Relaxed structures: Fm-3m Au(111) on P21 HfZrO4(102) [ferroelectric hafnia (210)]

8 cells of Au(111) on 1 of HfZrO4(102), with [1-21] along [010]; the film is strained by +0.5% and −2.3% in the plane and +1.2% along its normal. The learned potential PET-MAD placed the film on the substrate, for up to three pairs of terminations. DFT then relaxed up to 6 Å on each side of the interface, with the rest of the substrate held and the rest of the film rigid, and the same atoms of each slab alone.

The interface (Au40Hf16O64Zr16), relaxed in r2SCAN+rVV10:
136
Lattice="5.0603 0 0 0 11.3636 0 0 0 43.2" pbc="T T F"
O 4.167 6.34 6.627
O 3.863 0.816 6.651
Hf 4.895 10.657 7.318
Zr 2.976 5.015 7.441
O 3.683 9.043 7.418
O 4.101 3.392 7.617
O 1.099 8.945 7.591
O 1.585 3.357 7.7
O 1.571 0.053 8.016
Hf 2.758 1.746 8.051
Zr 4.928 7.431 8.148
O 1.618 6.195 8.354
Zr 2.411 9.535 9.033
O 4.12 10.899 9.12
O 4.08 5.517 9.165
Hf 0.184 3.65 9.31
O 3.896 2.052 9.732
O 1.351 1.99 9.945
O 3.73 8.04 9.862
O 1.188 7.996 10.06
O 1.826 4.446 10.357
Hf 2.453 6.366 10.383
Zr 0.037 0.485 10.705
O 1.762 10.671 10.672
O 4.407 3.862 11.374
Zr 2.586 2.762 11.462
Hf 5.035 8.244 11.728
O 4.311 10.126 11.738
O 3.782 6.528 12.034
O 3.784 1.19 12.238
O 1.254 6.458 12.188
O 1.252 1.119 12.393
O 1.805 8.882 12.666
Hf 2.516 10.784 12.69
O 1.832 3.837 13.005
Zr 5.04 4.938 12.979
O 4.362 8.28 13.749
Zr 2.51 7.18 13.774
Hf 5.046 1.334 14.064
O 4.335 3.236 14.087
O 3.782 10.998 14.36
O 1.254 10.928 14.515
O 3.784 5.66 14.565
O 1.252 5.589 14.72
O 1.805 1.988 14.993
Hf 2.516 3.89 15.016
O 1.832 8.307 15.331
Zr 5.04 9.408 15.306
Zr 2.51 0.286 16.101
O 4.362 1.387 16.076
Hf 5.046 5.804 16.391
O 4.335 7.706 16.414
O 3.782 4.105 16.687
O 1.254 4.034 16.842
O 3.784 10.13 16.892
O 1.252 10.059 17.047
O 1.805 6.458 17.32
Hf 2.516 8.36 17.343
Zr 5.04 2.514 17.633
O 1.832 1.414 17.658
Zr 2.51 4.756 18.428
O 4.362 5.857 18.402
O 4.335 0.813 18.741
Hf 5.046 10.274 18.718
O 3.782 8.575 19.014
O 3.784 3.236 19.219
O 1.254 8.504 19.169
O 1.253 3.164 19.405
Hf 2.509 1.455 19.677
O 1.793 10.928 19.665
Zr 0.026 6.945 19.947
O 1.856 5.829 20.026
Zr 2.549 9.22 20.726
O 4.319 10.361 20.739
Hf 5.001 3.346 21.044
O 4.335 5.251 21.054
O 3.734 1.705 21.346
O 1.21 1.624 21.518
O 3.845 7.703 21.478
O 1.326 7.626 21.669
Hf 2.645 5.99 22.084
O 1.559 4.145 22.245
O 1.665 10.17 22.33
Zr 5 0.116 22.364
O 4.181 3.491 23.071
Zr 2.435 2.246 23.17
Hf 0.162 7.9 23.311
O 4.151 9.65 23.418
O 4.038 6.303 23.671
O 3.69 0.762 23.78
O 1.486 6.257 23.788
O 1.21 0.667 23.98
Zr 0.341 4.683 24.129
Hf 2.461 10.451 24.208
O 1.707 3.314 24.729
O 1.393 8.806 24.657
Au 4.104 4.429 26.832
Au 1.526 0.15 26.886
Au 4.071 1.553 26.883
Au 1.559 2.978 26.93
Au 1.524 5.837 26.885
Au 4.017 7.235 26.863
Au 1.456 8.651 26.89
Au 3.999 10.104 26.856
Au 3.209 0.165 29.307
Au 0.692 1.596 29.277
Au 3.221 3.013 29.267
Au 0.682 4.431 29.301
Au 3.202 5.844 29.287
Au 0.674 7.282 29.281
Au 3.191 8.68 29.262
Au 0.664 10.108 29.277
Au 4.886 0.175 31.66
Au 2.356 1.595 31.66
Au 4.886 3.016 31.66
Au 2.356 4.436 31.66
Au 4.886 5.856 31.66
Au 2.356 7.277 31.66
Au 4.886 8.697 31.66
Au 2.356 10.118 31.66
Au 1.509 0.169 34.065
Au 4.039 1.589 34.065
Au 1.509 3.01 34.065
Au 4.039 4.43 34.065
Au 1.509 5.851 34.065
Au 4.039 7.271 34.065
Au 1.509 8.692 34.065
Au 4.039 10.112 34.065
Au 3.193 0.17 36.529
Au 0.663 1.59 36.529
Au 3.193 3.011 36.529
Au 0.663 4.431 36.529
Au 3.193 5.851 36.529
Au 0.663 7.272 36.529
Au 3.193 8.692 36.529
Au 0.663 10.113 36.529

The strained slab of Fm-3m Au(111) alone (Au40), relaxed in r2SCAN+rVV10:
40
Lattice="5.0603 0 0 0 11.3636 0 0 0 23.04" pbc="T T F"
Au 1.528 0.184 6.74
Au 4.058 1.605 6.74
Au 1.528 3.025 6.74
Au 4.058 4.446 6.74
Au 1.528 5.866 6.74
Au 4.059 7.287 6.74
Au 1.529 8.707 6.74
Au 4.059 10.127 6.739
Au 3.202 0.179 9.153
Au 0.673 1.6 9.153
Au 3.203 3.02 9.153
Au 0.673 4.441 9.153
Au 3.203 5.861 9.153
Au 0.673 7.282 9.153
Au 3.202 8.702 9.153
Au 0.672 10.122 9.153
Au 4.885 0.174 11.524
Au 2.354 1.595 11.524
Au 4.885 3.015 11.524
Au 2.354 4.436 11.524
Au 4.885 5.856 11.524
Au 2.354 7.276 11.524
Au 4.885 8.697 11.524
Au 2.354 10.117 11.524
Au 1.508 0.168 13.928
Au 4.038 1.589 13.928
Au 1.508 3.009 13.928
Au 4.038 4.43 13.928
Au 1.508 5.85 13.928
Au 4.038 7.271 13.928
Au 1.508 8.691 13.928
Au 4.038 10.112 13.928
Au 3.192 0.169 16.393
Au 0.662 1.59 16.393
Au 3.192 3.01 16.393
Au 0.662 4.431 16.393
Au 3.192 5.851 16.393
Au 0.662 7.271 16.393
Au 3.192 8.692 16.393
Au 0.662 10.112 16.393
